Relaxed structures: C2/m As2Te3(201) on P42/nmc HfO2(001)

2 cells of As2Te3(201) on 8 of HfO2(001), with [010] along [120]; the film is strained by +0.6% and −2.5% in the plane and +1.5% along its normal. The learned potential PET-MAD placed the film on the substrate, for up to three pairs of terminations. DFT then relaxed up to 6 Å on each side of the interface, with the rest of the substrate held and the rest of the film rigid, and the same atoms of each slab alone.

The strained slab of C2/m As2Te3(201) alone (32 As and 48 Te atoms), relaxed in r2SCAN+rVV10:
80
Lattice="3.5642 7.1284 0 -10.6927 7.1284 0 0 0 35.84" pbc="T T F"
Te 0.168 0.375 7.033
Te 1.95 3.94 7.034
Te -2.053 3.658 7.645
Te -0.271 7.222 7.646
As -8.554 6.547 8.413
Te -4.3 6.968 8.435
As -6.773 10.112 8.414
Te -2.516 10.531 8.436
As 0.146 2.608 8.869
As 1.929 6.173 8.869
As -1.773 5.756 9.522
As 0.011 9.32 9.522
As -5.573 5.388 10.227
Te -8.121 8.575 10.163
As -3.791 8.951 10.227
Te -6.339 12.14 10.163
Te -1.35 1.125 10.772
Te 0.431 4.69 10.771
Te -3.492 4.354 11.455
Te -1.709 7.918 11.455
Te -5.517 7.537 12.822
Te -3.735 11.101 12.822
Te -9.445 7.17 13.467
Te -7.663 10.734 13.467
As -3.411 6.536 14.04
As -1.629 10.1 14.04
Te -1.047 3.366 14.221
Te 0.735 6.931 14.221
As -7.234 6.158 14.744
As -5.452 9.722 14.744
As -9.19 9.251 15.34
As -7.408 12.816 15.34
Te -4.679 4.908 15.848
Te -2.897 8.472 15.848
As -2.329 1.75 16.021
As -0.547 5.314 16.021
Te -6.986 8.235 16.617
Te -5.204 11.8 16.617
Te -0.24 0.737 17.265
Te 1.542 4.301 17.265
Te -2.248 3.835 18.586
Te -0.466 7.399 18.586
Te -4.394 7.032 19.232
Te -2.612 10.596 19.232
As -0.142 2.834 19.805
As 1.64 6.398 19.805
Te -8.471 6.793 19.986
Te -6.689 10.357 19.986
As -2.183 6.02 20.509
As -0.401 9.584 20.509
As -5.921 5.549 21.104
As -4.139 9.113 21.104
Te -1.41 1.206 21.613
Te 0.372 4.77 21.613
As -7.971 8.741 21.786
As -6.189 12.305 21.786
Te -3.717 4.533 22.382
Te -1.935 8.097 22.382
Te -5.882 7.728 23.029
Te -4.099 11.292 23.029
Te -9.621 7.327 24.389
Te -7.839 10.891 24.389
Te -1.087 3.414 24.979
Te 0.695 6.978 24.979
Te -3.396 6.736 25.64
Te -1.614 10.3 25.64
As -7.564 6.317 25.677
As -5.782 9.881 25.677
As 1.053 2.398 26.284
As 2.835 5.963 26.284
As -2.654 1.973 26.882
As -0.872 5.537 26.882
As -4.681 5.16 27.387
As -2.898 8.724 27.387
Te -7.032 8.283 27.473
Te -5.25 11.847 27.473
Te -0.488 0.95 28.172
Te 1.295 4.514 28.172
Te -2.664 4.193 28.727
Te -0.882 7.757 28.727
